Relaxed structures from a DFT study of a free-standing (-111) film of 8 cation layers cut from monoclinic (P21/c) Hf0.5Zr0.5O2; Hf and Zr in alternate planes, bare

They can include metastable forms, forms that only their symmetry keeps from distorting, and reference structures, such as a clean host or a free molecule. Many lattices were held, and may come from another functional. Learned potentials proposed many of the starting structures, and made any amorphous part.

A film (16 Hf, 64 O and 16 Zr atoms), relaxed in r2SCAN+rVV10:
96
Lattice="6.7262 0 0 3.2387 6.5365 0 0 0 38.5" pbc="T T F"
O 8.497 4.348 6.988
O 5.554 3.499 7.432
O 0.268 0.168 7.534
O 3.4 2.306 7.842
Zr 3.532 4.443 7.848
Hf 5.388 1.552 8.15
O 7.275 6.486 8.187
Zr 2.075 0.846 8.413
Hf 7.136 4.437 8.436
O 7.336 2.297 8.928
O 5.16 5.396 9.129
O 2.357 4.506 9.475
O 5.122 1.864 10.103
O 2.368 1.132 10.493
O 6.884 4.241 10.71
Zr 7.104 2.056 11.037
O 3.43 6.533 11.128
Hf 5.376 5.616 11.259
Zr 8.846 4.984 11.454
O 4.089 4.067 11.603
Hf 3.855 2.049 11.732
O 7.328 6.406 12.022
O 1.9 2.951 12.25
O 5.786 2.134 12.604
O 5.145 6.072 13.271
O 9.088 5.257 13.661
O 3.616 1.84 13.867
Zr 7.098 6.168 14.173
O 6.908 4.122 14.263
Hf 2.123 3.25 14.441
Zr 5.599 2.579 14.609
O 0.838 1.681 14.749
Hf 3.86 6.188 14.858
O 4.088 4.001 15.176
O 5.377 0.566 15.392
O 5.798 6.251 15.76
O 1.899 3.686 16.424
O 5.851 2.871 16.813
O 3.615 5.985 17.011
Zr 3.865 3.784 17.329
O 3.667 1.736 17.403
Hf 5.611 0.857 17.581
Zr 2.361 0.191 17.75
O 7.566 5.829 17.905
Hf 7.342 3.801 18.017
O 0.849 1.612 18.321
O 5.376 4.714 18.545
O 2.559 3.861 18.912
O 5.386 1.298 19.567
O 2.611 0.481 19.96
O 7.101 3.596 20.162
Zr 7.351 1.393 20.472
O 3.666 5.883 20.556
Hf 5.611 5.006 20.733
Zr 2.36 4.339 20.904
O 4.325 3.44 21.055
Hf 4.102 1.411 21.162
O 7.574 5.76 21.473
O 2.135 2.323 21.694
O 6.045 1.477 22.054
O 5.385 5.44 22.718
O 2.609 4.626 23.114
O 3.862 1.208 23.308
Zr 7.345 5.542 23.633
O 7.156 3.494 23.719
Hf 2.372 2.616 23.878
Zr 5.849 1.946 24.045
O 1.083 1.051 24.19
Hf 4.108 5.561 24.314
O 4.335 3.368 24.619
O 8.863 6.474 24.844
O 6.038 5.634 25.204
O 2.164 3.007 25.882
O 6.088 2.241 26.257
O 3.861 5.334 26.458
Zr 4.112 3.142 26.758
O 3.91 1.109 26.872
Hf 5.856 0.208 27.026
Zr 5.83 6.12 27.225
O 7.799 5.173 27.318
Hf 7.597 3.132 27.463
O 1.064 0.961 27.777
O 5.619 4.058 28.012
O 2.824 3.317 28.389
O 5.593 0.611 29.011
O 6.06 6.322 29.361
O 7.349 2.897 29.571
Zr 0.802 0.74 30.104
Hf 5.893 4.334 30.06
Zr 2.587 3.622 30.365
O 3.973 5.203 30.364
Hf 4.401 0.715 30.604
O 4.596 2.824 30.574
O 7.649 5.042 30.972
O 2.44 1.669 31.085
O 6.164 0.801 31.512
